Relaxed structures from a DFT study of CF3COOH adsorbed on TiN(111), with a full layer of O in the places of the next N

They can include metastable forms and reference structures, such as a clean host or a free molecule. Learned potentials proposed many of the starting structures, and made any amorphous part.

A slab (C2F3HN36O26Ti48), relaxed in r2SCAN+rVV10 with the first 48 atoms held:
116
Lattice="10.3475 0 0 -5.1737 8.9612 0 0 0 30" pbc="T T F"
O 1.725 0 5
O 6.898 0 5
O -0.862 1.494 5
O 4.311 1.494 5
O 1.725 2.987 5
O 6.898 2.987 5
O -0.862 4.481 5
O 4.311 4.481 5
O -3.449 5.974 5
O 1.725 5.974 5
O -0.862 7.468 5
O 4.311 7.468 5
Ti 3.449 0 5.95
Ti 8.623 0 5.95
Ti 0.862 1.494 5.95
Ti 6.036 1.494 5.95
Ti -1.725 2.987 5.95
Ti 3.449 2.987 5.95
Ti 0.862 4.481 5.95
Ti 6.036 4.481 5.95
Ti -1.725 5.974 5.95
Ti 3.449 5.974 5.95
Ti -4.311 7.468 5.95
Ti 0.862 7.468 5.95
N 0 0 7.17
N 5.174 0 7.17
N 2.587 1.494 7.17
N 7.761 1.494 7.17
N 0 2.987 7.17
N 5.174 2.987 7.17
N -2.587 4.481 7.17
N 2.587 4.481 7.17
N 0 5.974 7.17
N 5.174 5.974 7.17
N -2.587 7.468 7.17
N 2.587 7.468 7.17
Ti 1.725 0 8.389
Ti 6.898 0 8.389
Ti -0.862 1.494 8.389
Ti 4.311 1.494 8.389
Ti 1.725 2.987 8.389
Ti 6.898 2.987 8.389
Ti -0.862 4.481 8.389
Ti 4.311 4.481 8.389
Ti -3.449 5.974 8.389
Ti 1.725 5.974 8.389
Ti -0.862 7.468 8.389
Ti 4.311 7.468 8.389
N 8.628 0.002 9.614
N 0.861 1.489 9.616
N 6.036 1.493 9.617
N -1.717 2.975 9.598
N 3.459 3.001 9.598
N 0.866 4.482 9.617
N 6.036 4.488 9.615
N -1.728 5.98 9.615
N 3.457 5.978 9.615
N -4.314 7.475 9.607
N 0.849 7.467 9.599
N -1.731 8.957 9.617
Ti 2.609 1.529 10.771
Ti 7.78 1.496 10.84
Ti -0.009 2.974 10.833
Ti 5.174 3.014 10.835
Ti -2.565 4.446 10.779
Ti 2.619 4.489 10.83
Ti -0.016 5.988 10.836
Ti 2.549 7.47 10.773
Ti -0.017 8.942 10.826
Ti 5.208 6.017 10.879
Ti -2.639 7.464 10.873
Ti -5.154 8.933 10.892
N 1.757 0.05 12.016
N -3.418 5.928 12.012
N 4.253 7.468 12.015
N -0.855 1.484 12.058
N 4.311 1.508 12.056
N 1.735 2.991 12.059
N 6.907 2.986 12.065
N -0.862 4.475 12.066
N 4.303 4.48 12.052
N 1.715 5.982 12.06
N -0.854 7.477 12.05
N 1.718 8.957 12.064
Ti 3.405 0.005 13.212
Ti 0.881 1.459 13.229
Ti 6.013 4.524 13.18
Ti -1.745 6.024 13.183
Ti 3.48 6.019 13.212
Ti 3.483 8.935 13.232
Ti -1.674 2.921 13.28
Ti 6.049 1.506 13.358
Ti 3.443 2.983 13.371
Ti 0.859 4.496 13.364
Ti 0.888 7.488 13.368
O 5.18 0.004 14.217
O 2.594 1.495 14.238
O 7.745 1.494 14.229
O 0.012 3.005 14.228
O 5.169 2.981 14.225
O 2.579 4.473 14.22
O 0.004 5.977 14.221
O 2.588 7.462 14.241
O -0.003 0.01 14.394
O -2.59 4.49 14.35
O 5.179 5.977 14.351
O -2.585 7.468 14.352
Ti -4.305 7.465 14.93
H -2.687 4.653 15.32
O -3.075 5.327 16.849
O -4.195 7.281 16.827
C -3.61 6.27 17.396
C -3.642 6.373 18.94
F -2.974 7.466 19.331
F 5.442 6.474 19.366
F 7.263 5.309 19.502

A slab (C2F3HN36O26Ti48), relaxed in r2SCAN+rVV10 with the first 48 atoms held:
116
Lattice="10.3475 0 0 -5.1737 8.9612 0 0 0 30" pbc="T T F"
O 1.725 0 5
O 6.898 0 5
O -0.862 1.494 5
O 4.311 1.494 5
O 1.725 2.987 5
O 6.898 2.987 5
O -0.862 4.481 5
O 4.311 4.481 5
O -3.449 5.974 5
O 1.725 5.974 5
O -0.862 7.468 5
O 4.311 7.468 5
Ti 3.449 0 5.95
Ti 8.623 0 5.95
Ti 0.862 1.494 5.95
Ti 6.036 1.494 5.95
Ti -1.725 2.987 5.95
Ti 3.449 2.987 5.95
Ti 0.862 4.481 5.95
Ti 6.036 4.481 5.95
Ti -1.725 5.974 5.95
Ti 3.449 5.974 5.95
Ti -4.311 7.468 5.95
Ti 0.862 7.468 5.95
N 0 0 7.17
N 5.174 0 7.17
N 2.587 1.494 7.17
N 7.761 1.494 7.17
N 0 2.987 7.17
N 5.174 2.987 7.17
N -2.587 4.481 7.17
N 2.587 4.481 7.17
N 0 5.974 7.17
N 5.174 5.974 7.17
N -2.587 7.468 7.17
N 2.587 7.468 7.17
Ti 1.725 0 8.389
Ti 6.898 0 8.389
Ti -0.862 1.494 8.389
Ti 4.311 1.494 8.389
Ti 1.725 2.987 8.389
Ti 6.898 2.987 8.389
Ti -0.862 4.481 8.389
Ti 4.311 4.481 8.389
Ti -3.449 5.974 8.389
Ti 1.725 5.974 8.389
Ti -0.862 7.468 8.389
Ti 4.311 7.468 8.389
N 3.451 0.002 9.609
N 8.623 0.002 9.608
N 0.865 1.495 9.61
N 6.037 1.496 9.609
N -1.723 2.988 9.609
N 3.45 2.989 9.609
N 0.863 4.481 9.61
N 6.036 4.483 9.61
N -1.724 5.975 9.61
N 3.449 5.977 9.61
N -4.311 7.469 9.609
N 0.863 7.469 9.608
Ti -0.001 0.003 10.817
Ti 5.177 0.004 10.821
Ti 2.591 1.497 10.822
Ti 7.762 1.496 10.821
Ti 0.001 2.988 10.82
Ti 5.176 2.99 10.821
Ti -2.586 4.481 10.819
Ti 2.588 4.483 10.819
Ti 0.003 5.976 10.815
Ti 5.173 5.979 10.819
Ti -2.587 7.471 10.815
Ti 2.587 7.473 10.822
N 1.725 0.001 12.058
N 6.9 0.001 12.057
N -0.861 1.498 12.059
N 4.309 1.496 12.059
N 1.725 2.991 12.059
N 6.901 2.992 12.059
N -0.86 4.484 12.058
N 4.313 4.484 12.061
N -3.448 5.978 12.057
N 1.726 5.976 12.059
N -0.862 7.47 12.057
N 4.314 7.468 12.058
Ti 3.461 0.017 13.311
Ti 8.628 0.012 13.286
Ti 0.864 1.506 13.303
Ti 6.041 1.502 13.277
Ti -1.722 2.994 13.308
Ti 3.456 2.998 13.302
Ti 0.87 4.492 13.304
Ti 6.043 4.492 13.308
Ti -1.715 5.989 13.307
Ti 3.456 5.987 13.308
Ti -4.307 7.484 13.306
Ti 0.874 7.482 13.304
O 0.001 0.002 14.228
O 2.583 1.491 14.222
O 7.761 1.494 14.247
O 0 2.988 14.228
O 5.176 2.995 14.231
O -2.582 4.489 14.211
O 2.586 4.482 14.227
O 0 5.976 14.225
O 5.176 5.978 14.225
O -2.585 7.47 14.223
O 2.586 7.469 14.232
O -0.001 8.956 14.225
H 7.036 1.33 16.55
O 6.12 1.535 16.805
F 3.67 2.478 16.759
O 6.927 3.647 16.829
C 6.034 2.858 16.932
F 4.366 4.525 16.877
C 4.594 3.281 17.296
F 4.451 3.249 18.629

A slab (C2F3HN36O26Ti48), relaxed in r2SCAN+rVV10 with the first 48 atoms held:
116
Lattice="10.3475 0 0 -5.1737 8.9612 0 0 0 30" pbc="T T F"
O 1.725 0 5
O 6.898 0 5
O -0.862 1.494 5
O 4.311 1.494 5
O 1.725 2.987 5
O 6.898 2.987 5
O -0.862 4.481 5
O 4.311 4.481 5
O -3.449 5.974 5
O 1.725 5.974 5
O -0.862 7.468 5
O 4.311 7.468 5
Ti 3.449 0 5.95
Ti 8.623 0 5.95
Ti 0.862 1.494 5.95
Ti 6.036 1.494 5.95
Ti -1.725 2.987 5.95
Ti 3.449 2.987 5.95
Ti 0.862 4.481 5.95
Ti 6.036 4.481 5.95
Ti -1.725 5.974 5.95
Ti 3.449 5.974 5.95
Ti -4.311 7.468 5.95
Ti 0.862 7.468 5.95
N 0 0 7.17
N 5.174 0 7.17
N 2.587 1.494 7.17
N 7.761 1.494 7.17
N 0 2.987 7.17
N 5.174 2.987 7.17
N -2.587 4.481 7.17
N 2.587 4.481 7.17
N 0 5.974 7.17
N 5.174 5.974 7.17
N -2.587 7.468 7.17
N 2.587 7.468 7.17
Ti 1.725 0 8.389
Ti 6.898 0 8.389
Ti -0.862 1.494 8.389
Ti 4.311 1.494 8.389
Ti 1.725 2.987 8.389
Ti 6.898 2.987 8.389
Ti -0.862 4.481 8.389
Ti 4.311 4.481 8.389
Ti -3.449 5.974 8.389
Ti 1.725 5.974 8.389
Ti -0.862 7.468 8.389
Ti 4.311 7.468 8.389
N 3.451 0 9.609
N 8.625 0.002 9.609
N 0.863 1.495 9.608
N 6.037 1.494 9.61
N -1.725 2.989 9.61
N 3.45 2.988 9.609
N 0.863 4.483 9.61
N 6.036 4.481 9.609
N -1.724 5.976 9.609
N 3.45 5.976 9.609
N -4.31 7.47 9.608
N 0.864 7.469 9.61
Ti 0.004 0.003 10.822
Ti 5.175 0.002 10.821
Ti 2.588 1.494 10.819
Ti 7.762 1.496 10.819
Ti 0 2.989 10.814
Ti 5.175 2.987 10.821
Ti -2.587 4.485 10.821
Ti 2.589 4.484 10.814
Ti -0.001 5.979 10.82
Ti 5.176 5.978 10.818
Ti -2.586 7.47 10.822
Ti 2.591 7.471 10.82
N 1.724 0.004 12.056
N 6.9 0.002 12.061
N -0.862 1.496 12.059
N 4.314 1.499 12.058
N 1.726 2.99 12.056
N 6.9 2.989 12.059
N -0.861 4.481 12.058
N 4.312 4.484 12.058
N -3.446 5.976 12.059
N 1.727 5.975 12.057
N -0.86 7.468 12.06
N 4.31 7.47 12.058
Ti 3.454 0.013 13.279
Ti 8.63 0.011 13.308
Ti 0.869 1.499 13.305
Ti 6.044 1.507 13.304
Ti -1.718 3 13.304
Ti 3.459 2.993 13.311
Ti 0.869 4.491 13.309
Ti 6.046 4.497 13.302
Ti -1.72 5.992 13.309
Ti 3.46 5.986 13.307
Ti -4.305 7.479 13.285
Ti 0.868 7.48 13.307
O 0.003 0.004 14.232
O 2.583 1.5 14.223
O 7.763 1.496 14.227
O 0.003 2.988 14.224
O 5.173 2.994 14.222
O -2.586 4.482 14.228
O 2.587 4.48 14.223
O 0.004 5.969 14.212
O 5.173 5.975 14.229
O -2.589 7.471 14.247
O 2.589 7.467 14.225
O 0.004 8.96 14.231
H -2.409 8.19 16.543
F 5.447 1.559 16.766
O -0.354 7.117 16.823
O -1.771 8.877 16.8
C -0.585 8.285 16.929
F 1.694 8.89 16.879
C 5.678 0.355 17.298
F 5.72 0.489 18.632

A slab (C2F3HN36O26Ti48), relaxed in r2SCAN+rVV10 with the first 48 atoms held:
116
Lattice="10.3475 0 0 -5.1737 8.9612 0 0 0 30" pbc="T T F"
O 1.725 0 5
O 6.898 0 5
O -0.862 1.494 5
O 4.311 1.494 5
O 1.725 2.987 5
O 6.898 2.987 5
O -0.862 4.481 5
O 4.311 4.481 5
O -3.449 5.974 5
O 1.725 5.974 5
O -0.862 7.468 5
O 4.311 7.468 5
Ti 3.449 0 5.95
Ti 8.623 0 5.95
Ti 0.862 1.494 5.95
Ti 6.036 1.494 5.95
Ti -1.725 2.987 5.95
Ti 3.449 2.987 5.95
Ti 0.862 4.481 5.95
Ti 6.036 4.481 5.95
Ti -1.725 5.974 5.95
Ti 3.449 5.974 5.95
Ti -4.311 7.468 5.95
Ti 0.862 7.468 5.95
N 0 0 7.17
N 5.174 0 7.17
N 2.587 1.494 7.17
N 7.761 1.494 7.17
N 0 2.987 7.17
N 5.174 2.987 7.17
N -2.587 4.481 7.17
N 2.587 4.481 7.17
N 0 5.974 7.17
N 5.174 5.974 7.17
N -2.587 7.468 7.17
N 2.587 7.468 7.17
Ti 1.725 0 8.389
Ti 6.898 0 8.389
Ti -0.862 1.494 8.389
Ti 4.311 1.494 8.389
Ti 1.725 2.987 8.389
Ti 6.898 2.987 8.389
Ti -0.862 4.481 8.389
Ti 4.311 4.481 8.389
Ti -3.449 5.974 8.389
Ti 1.725 5.974 8.389
Ti -0.862 7.468 8.389
Ti 4.311 7.468 8.389
N 3.451 0 9.609
N 8.623 0.002 9.608
N 0.863 1.494 9.61
N 6.036 1.496 9.61
N -1.725 2.989 9.61
N 3.45 2.988 9.61
N 0.864 4.482 9.609
N 6.036 4.482 9.608
N -1.723 5.976 9.609
N 3.45 5.976 9.609
N -4.31 7.469 9.608
N 0.865 7.469 9.61
Ti 0 0.001 10.819
Ti 5.175 0.001 10.818
Ti 2.588 1.492 10.815
Ti 7.762 1.495 10.819
Ti 0 2.99 10.814
Ti 5.175 2.993 10.821
Ti -2.589 4.485 10.818
Ti 2.589 4.484 10.82
Ti 0.003 5.976 10.82
Ti 5.176 5.976 10.821
Ti -2.584 7.47 10.82
Ti 2.591 7.471 10.823
N 1.728 0.006 12.055
N 6.9 0.002 12.061
N -0.86 1.496 12.058
N 4.312 1.495 12.059
N 1.725 2.988 12.056
N 6.9 2.989 12.058
N -0.86 4.481 12.058
N 4.314 4.481 12.059
N -3.446 5.974 12.057
N 1.723 5.975 12.06
N -0.862 7.471 12.059
N 4.311 7.471 12.058
Ti 3.456 0.008 13.307
Ti 8.633 0.008 13.309
Ti 0.869 1.503 13.304
Ti 6.047 1.502 13.306
Ti -1.72 3.002 13.302
Ti 3.462 2.999 13.31
Ti 0.87 4.497 13.32
Ti 6.04 4.496 13.298
Ti -1.725 5.99 13.303
Ti 3.46 5.981 13.286
Ti -4.308 7.478 13.279
Ti 0.87 7.478 13.301
O 0.003 0.005 14.224
O 5.173 0.003 14.227
O 2.587 1.494 14.225
O 7.764 1.499 14.222
O 0.001 2.989 14.223
O 5.175 2.985 14.227
O -2.585 4.482 14.229
O 2.582 4.47 14.211
O -0.003 5.97 14.225
O 5.179 5.98 14.246
O -2.588 7.47 14.231
O 2.59 7.47 14.233
H 5.025 6.735 16.569
F 7.502 0.083 16.778
O 2.976 5.645 16.81
O 4.381 7.415 16.826
C 3.198 6.814 16.933
F 0.915 7.406 16.856
C 2.098 7.834 17.295
F 2.036 7.955 18.63

A slab (C2F3HN36O26Ti48), relaxed in r2SCAN+rVV10 with the first 48 atoms held:
116
Lattice="10.3475 0 0 -5.1737 8.9612 0 0 0 30" pbc="T T F"
O 1.725 0 5
O 6.898 0 5
O -0.862 1.494 5
O 4.311 1.494 5
O 1.725 2.987 5
O 6.898 2.987 5
O -0.862 4.481 5
O 4.311 4.481 5
O -3.449 5.974 5
O 1.725 5.974 5
O -0.862 7.468 5
O 4.311 7.468 5
Ti 3.449 0 5.95
Ti 8.623 0 5.95
Ti 0.862 1.494 5.95
Ti 6.036 1.494 5.95
Ti -1.725 2.987 5.95
Ti 3.449 2.987 5.95
Ti 0.862 4.481 5.95
Ti 6.036 4.481 5.95
Ti -1.725 5.974 5.95
Ti 3.449 5.974 5.95
Ti -4.311 7.468 5.95
Ti 0.862 7.468 5.95
N 0 0 7.17
N 5.174 0 7.17
N 2.587 1.494 7.17
N 7.761 1.494 7.17
N 0 2.987 7.17
N 5.174 2.987 7.17
N -2.587 4.481 7.17
N 2.587 4.481 7.17
N 0 5.974 7.17
N 5.174 5.974 7.17
N -2.587 7.468 7.17
N 2.587 7.468 7.17
Ti 1.725 0 8.389
Ti 6.898 0 8.389
Ti -0.862 1.494 8.389
Ti 4.311 1.494 8.389
Ti 1.725 2.987 8.389
Ti 6.898 2.987 8.389
Ti -0.862 4.481 8.389
Ti 4.311 4.481 8.389
Ti -3.449 5.974 8.389
Ti 1.725 5.974 8.389
Ti -0.862 7.468 8.389
Ti 4.311 7.468 8.389
N 8.622 0.004 9.617
N 0.868 1.482 9.599
N 6.043 1.509 9.598
N -1.725 2.995 9.614
N 3.448 2.987 9.617
N 0.861 4.486 9.614
N 6.042 4.485 9.615
N -1.717 5.975 9.607
N 3.435 5.975 9.598
N -4.305 7.468 9.615
N 0.859 7.465 9.616
N -1.725 8.953 9.617
Ti 5.194 0.037 10.771
Ti 2.579 1.469 10.826
Ti 7.752 1.525 10.83
Ti 0.02 2.956 10.773
Ti 5.197 3.001 10.835
Ti 2.58 4.499 10.84
Ti 5.133 5.976 10.779
Ti 2.58 7.454 10.833
Ti -5.154 8.954 10.836
Ti -2.567 4.532 10.879
Ti -0.034 5.978 10.892
Ti -2.564 7.421 10.873
N -0.833 4.431 12.014
N 6.842 5.978 12.012
N -0.835 7.521 12.016
N 1.728 0.012 12.05
N 6.897 0.011 12.059
N -0.851 1.489 12.06
N 4.324 1.5 12.056
N 1.724 2.979 12.064
N 6.902 2.979 12.052
N 4.306 4.488 12.065
N 1.713 5.976 12.058
N 4.306 7.465 12.066
Ti -1.702 3.036 13.212
Ti 0.822 4.497 13.232
Ti 6.084 4.482 13.18
Ti -4.257 7.475 13.183
Ti 0.823 7.467 13.229
Ti -1.698 8.925 13.212
Ti 3.367 5.986 13.28
Ti 8.637 0.005 13.364
Ti 0.867 1.526 13.368
Ti 6.036 1.486 13.371
Ti 3.453 3.004 13.358
O 0 0.005 14.222
O 5.171 0.007 14.238
O 2.587 1.501 14.217
O 7.758 1.483 14.22
O -0.006 2.986 14.241
O 5.17 2.98 14.225
O 2.594 4.468 14.229
O 2.596 7.487 14.228
O -2.588 4.487 14.35
O 0.01 5.977 14.394
O 5.183 5.976 14.351
O -2.588 7.47 14.353
Ti -1.731 5.978 14.93
H 5.373 5.973 15.32
O -1.945 5.965 16.827
O 6.15 5.958 16.851
C -3.112 5.946 17.397
C -3.006 5.895 18.94
F -2.36 4.782 19.31
F -2.317 6.952 19.386
F 6.141 5.899 19.503

A slab (C2F3HN36O26Ti48), relaxed in r2SCAN+rVV10 with the first 48 atoms held:
116
Lattice="10.3475 0 0 -5.1737 8.9612 0 0 0 30" pbc="T T F"
O 1.725 0 5
O 6.898 0 5
O -0.862 1.494 5
O 4.311 1.494 5
O 1.725 2.987 5
O 6.898 2.987 5
O -0.862 4.481 5
O 4.311 4.481 5
O -3.449 5.974 5
O 1.725 5.974 5
O -0.862 7.468 5
O 4.311 7.468 5
Ti 3.449 0 5.95
Ti 8.623 0 5.95
Ti 0.862 1.494 5.95
Ti 6.036 1.494 5.95
Ti -1.725 2.987 5.95
Ti 3.449 2.987 5.95
Ti 0.862 4.481 5.95
Ti 6.036 4.481 5.95
Ti -1.725 5.974 5.95
Ti 3.449 5.974 5.95
Ti -4.311 7.468 5.95
Ti 0.862 7.468 5.95
N 0 0 7.17
N 5.174 0 7.17
N 2.587 1.494 7.17
N 7.761 1.494 7.17
N 0 2.987 7.17
N 5.174 2.987 7.17
N -2.587 4.481 7.17
N 2.587 4.481 7.17
N 0 5.974 7.17
N 5.174 5.974 7.17
N -2.587 7.468 7.17
N 2.587 7.468 7.17
Ti 1.725 0 8.389
Ti 6.898 0 8.389
Ti -0.862 1.494 8.389
Ti 4.311 1.494 8.389
Ti 1.725 2.987 8.389
Ti 6.898 2.987 8.389
Ti -0.862 4.481 8.389
Ti 4.311 4.481 8.389
Ti -3.449 5.974 8.389
Ti 1.725 5.974 8.389
Ti -0.862 7.468 8.389
Ti 4.311 7.468 8.389
N 8.622 0.004 9.617
N 0.868 1.482 9.599
N 6.043 1.508 9.598
N -1.725 2.995 9.614
N 3.448 2.987 9.617
N 0.861 4.486 9.614
N 6.042 4.485 9.615
N -1.717 5.975 9.607
N 3.435 5.975 9.598
N -4.305 7.468 9.615
N 0.859 7.464 9.616
N -1.725 8.953 9.617
Ti 5.194 0.037 10.771
Ti 2.579 1.469 10.826
Ti 7.752 1.525 10.83
Ti 0.021 2.956 10.773
Ti 5.197 3.001 10.835
Ti 2.58 4.499 10.84
Ti 5.133 5.976 10.779
Ti 2.58 7.454 10.833
Ti -5.154 8.954 10.836
Ti -2.567 4.532 10.879
Ti -0.034 5.978 10.892
Ti -2.564 7.421 10.873
N -0.833 4.43 12.014
N 6.842 5.978 12.013
N -0.836 7.521 12.016
N 1.728 0.012 12.05
N 6.897 0.011 12.059
N -0.851 1.489 12.06
N 4.324 1.5 12.056
N 1.724 2.979 12.064
N 6.902 2.979 12.052
N 4.306 4.487 12.065
N 1.713 5.976 12.058
N 4.306 7.465 12.066
Ti -1.702 3.035 13.211
Ti 0.822 4.497 13.232
Ti 6.084 4.482 13.18
Ti -4.257 7.475 13.184
Ti 0.823 7.467 13.229
Ti -1.698 8.925 13.212
Ti 3.366 5.986 13.28
Ti 8.637 0.005 13.364
Ti 0.867 1.526 13.368
Ti 6.036 1.486 13.371
Ti 3.453 3.004 13.358
O 0 0.005 14.222
O 5.171 0.007 14.238
O 2.587 1.501 14.217
O 7.758 1.483 14.22
O -0.006 2.985 14.241
O 5.17 2.98 14.225
O 2.594 4.467 14.229
O 2.596 7.487 14.228
O -2.588 4.486 14.35
O 0.009 5.977 14.394
O 5.183 5.976 14.351
O -2.588 7.469 14.353
Ti -1.731 5.977 14.93
H 5.372 5.969 15.32
O -1.944 5.967 16.827
O 6.15 5.949 16.853
C -3.112 5.949 17.398
C -3.005 5.921 18.942
F -2.336 4.829 19.329
F -2.338 7 19.37
F 6.142 5.91 19.505

A slab (C2F3HN36O26Ti48), relaxed in r2SCAN+rVV10 with the first 48 atoms held:
116
Lattice="10.3475 0 0 -5.1737 8.9612 0 0 0 30" pbc="T T F"
O 1.725 0 5
O 6.898 0 5
O -0.862 1.494 5
O 4.311 1.494 5
O 1.725 2.987 5
O 6.898 2.987 5
O -0.862 4.481 5
O 4.311 4.481 5
O -3.449 5.974 5
O 1.725 5.974 5
O -0.862 7.468 5
O 4.311 7.468 5
Ti 3.449 0 5.95
Ti 8.623 0 5.95
Ti 0.862 1.494 5.95
Ti 6.036 1.494 5.95
Ti -1.725 2.987 5.95
Ti 3.449 2.987 5.95
Ti 0.862 4.481 5.95
Ti 6.036 4.481 5.95
Ti -1.725 5.974 5.95
Ti 3.449 5.974 5.95
Ti -4.311 7.468 5.95
Ti 0.862 7.468 5.95
N 0 0 7.17
N 5.174 0 7.17
N 2.587 1.494 7.17
N 7.761 1.494 7.17
N 0 2.987 7.17
N 5.174 2.987 7.17
N -2.587 4.481 7.17
N 2.587 4.481 7.17
N 0 5.974 7.17
N 5.174 5.974 7.17
N -2.587 7.468 7.17
N 2.587 7.468 7.17
Ti 1.725 0 8.389
Ti 6.898 0 8.389
Ti -0.862 1.494 8.389
Ti 4.311 1.494 8.389
Ti 1.725 2.987 8.389
Ti 6.898 2.987 8.389
Ti -0.862 4.481 8.389
Ti 4.311 4.481 8.389
Ti -3.449 5.974 8.389
Ti 1.725 5.974 8.389
Ti -0.862 7.468 8.389
Ti 4.311 7.468 8.389
N 8.628 0.001 9.613
N 0.862 1.489 9.614
N 6.036 1.493 9.617
N -1.717 2.976 9.599
N 3.46 3.002 9.598
N 0.866 4.482 9.618
N 6.037 4.488 9.616
N -1.729 5.979 9.617
N 3.457 5.978 9.614
N -4.314 7.474 9.607
N 0.848 7.466 9.599
N -1.731 8.956 9.617
Ti 2.61 1.53 10.769
Ti 7.78 1.494 10.838
Ti -0.007 2.973 10.832
Ti 5.176 3.015 10.838
Ti -2.564 4.445 10.784
Ti 2.62 4.489 10.83
Ti -0.018 5.987 10.838
Ti 2.548 7.469 10.771
Ti -0.018 8.942 10.826
Ti 5.21 6.017 10.881
Ti -2.639 7.463 10.876
Ti -5.153 8.933 10.89
N 1.762 0.054 12.009
N -3.419 5.928 12.018
N 4.247 7.466 12.008
N -0.851 1.479 12.056
N 4.312 1.509 12.056
N 1.735 2.99 12.059
N 6.907 2.987 12.068
N -0.862 4.476 12.068
N 4.303 4.481 12.054
N 1.713 5.982 12.059
N -0.854 7.477 12.052
N 1.719 8.956 12.063
Ti 3.407 0.007 13.213
Ti 0.882 1.449 13.232
Ti 6.005 4.531 13.188
Ti -1.747 6.036 13.191
Ti 3.478 6.018 13.214
Ti 3.491 8.929 13.235
Ti -1.668 2.913 13.267
Ti 6.054 1.509 13.355
Ti 3.442 2.984 13.371
Ti 0.854 4.493 13.361
Ti 0.887 7.489 13.367
O 5.182 0.007 14.217
O 2.595 1.495 14.238
O 7.751 1.488 14.229
O 0.015 2.997 14.228
O 5.17 2.981 14.227
O 2.577 4.473 14.219
O 0.004 5.976 14.224
O 2.588 7.462 14.24
O -2.581 4.477 14.357
O 5.159 5.987 14.354
O -2.583 7.491 14.354
O -5.149 8.924 14.358
Ti -4.289 7.439 14.99
H -2.643 4.579 15.32
O -3.394 5.898 16.571
O -4.472 7.775 16.947
C -3.864 6.726 17.358
C -3.747 6.553 18.885
F -3.123 5.42 19.188
F 5.382 6.537 19.432
F -3.06 7.577 19.402

A slab (C2F3HN36O26Ti48), relaxed in rev-vdW-DF2 with the first 48 atoms held:
116
Lattice="10.362 0 0 -5.181 8.9737 0 0 0 30.042" pbc="T T F"
O 1.727 0 5.007
O 6.908 0 5.007
O -0.863 1.496 5.007
O 4.317 1.496 5.007
O 1.727 2.991 5.007
O 6.908 2.991 5.007
O -0.863 4.487 5.007
O 4.317 4.487 5.007
O -3.454 5.982 5.007
O 1.727 5.982 5.007
O -0.863 7.479 5.007
O 4.317 7.479 5.007
Ti 3.454 0 5.958
Ti 8.635 0 5.958
Ti 0.863 1.496 5.958
Ti 6.045 1.496 5.958
Ti -1.727 2.991 5.958
Ti 3.454 2.991 5.958
Ti 0.863 4.487 5.958
Ti 6.045 4.487 5.958
Ti -1.727 5.982 5.958
Ti 3.454 5.982 5.958
Ti -4.317 7.479 5.958
Ti 0.863 7.479 5.958
N 0 0 7.18
N 5.181 0 7.18
N 2.591 1.496 7.18
N 7.772 1.496 7.18
N 0 2.991 7.18
N 5.181 2.991 7.18
N -2.591 4.487 7.18
N 2.591 4.487 7.18
N 0 5.982 7.18
N 5.181 5.982 7.18
N -2.591 7.479 7.18
N 2.591 7.479 7.18
Ti 1.727 0 8.401
Ti 6.908 0 8.401
Ti -0.863 1.496 8.401
Ti 4.317 1.496 8.401
Ti 1.727 2.991 8.401
Ti 6.908 2.991 8.401
Ti -0.863 4.487 8.401
Ti 4.317 4.487 8.401
Ti -3.454 5.982 8.401
Ti 1.727 5.982 8.401
Ti -0.863 7.479 8.401
Ti 4.317 7.479 8.401
N 3.455 0.001 9.621
N 8.637 0.002 9.622
N 0.864 1.498 9.622
N 6.045 1.497 9.622
N -1.727 2.994 9.623
N 3.454 2.993 9.622
N 0.864 4.489 9.623
N 6.044 4.488 9.622
N -1.727 5.984 9.621
N 3.455 5.984 9.622
N -4.316 7.48 9.621
N 0.865 7.48 9.622
Ti 0.003 0.003 10.836
Ti 5.182 0.003 10.835
Ti 2.592 1.497 10.834
Ti 7.773 1.499 10.834
Ti 0.001 2.994 10.831
Ti 5.182 2.993 10.836
Ti -2.59 4.491 10.836
Ti 2.593 4.49 10.831
Ti 0 5.987 10.835
Ti 5.184 5.987 10.833
Ti -2.589 7.481 10.836
Ti 2.594 7.482 10.835
N 1.727 0.004 12.07
N 6.91 0.002 12.074
N -0.863 1.498 12.074
N 4.32 1.501 12.072
N 1.728 2.994 12.072
N 6.91 2.994 12.073
N -0.862 4.487 12.072
N 4.318 4.49 12.073
N -3.452 5.984 12.073
N 1.729 5.983 12.072
N -0.861 7.479 12.073
N 4.316 7.48 12.073
Ti 3.459 0.011 13.296
Ti 8.642 0.01 13.325
Ti 0.87 1.502 13.321
Ti 6.05 1.506 13.319
Ti -1.722 3.003 13.322
Ti 3.462 2.996 13.327
Ti 0.869 4.497 13.326
Ti 6.052 4.501 13.319
Ti -1.724 5.998 13.319
Ti 3.463 5.994 13.323
Ti -4.311 7.488 13.303
Ti 0.868 7.49 13.322
O 5.181 2.996 14.25
O 0.003 5.98 14.24
O 0.002 0.002 14.258
O 5.184 -0.001 14.257
O 2.588 1.5 14.25
O 7.773 1.497 14.253
O 0.002 2.992 14.252
O -2.59 4.489 14.255
O 2.591 4.487 14.251
O 5.181 5.983 14.255
O -2.593 7.48 14.272
O 2.591 7.479 14.252
H -2.398 8.093 16.602
F 5.366 1.587 16.944
O -0.285 7.111 16.942
O -1.798 8.811 16.904
F 6.865 0.011 17.12
C -0.581 8.271 17.065
C 5.629 0.382 17.489
F 5.605 0.514 18.835
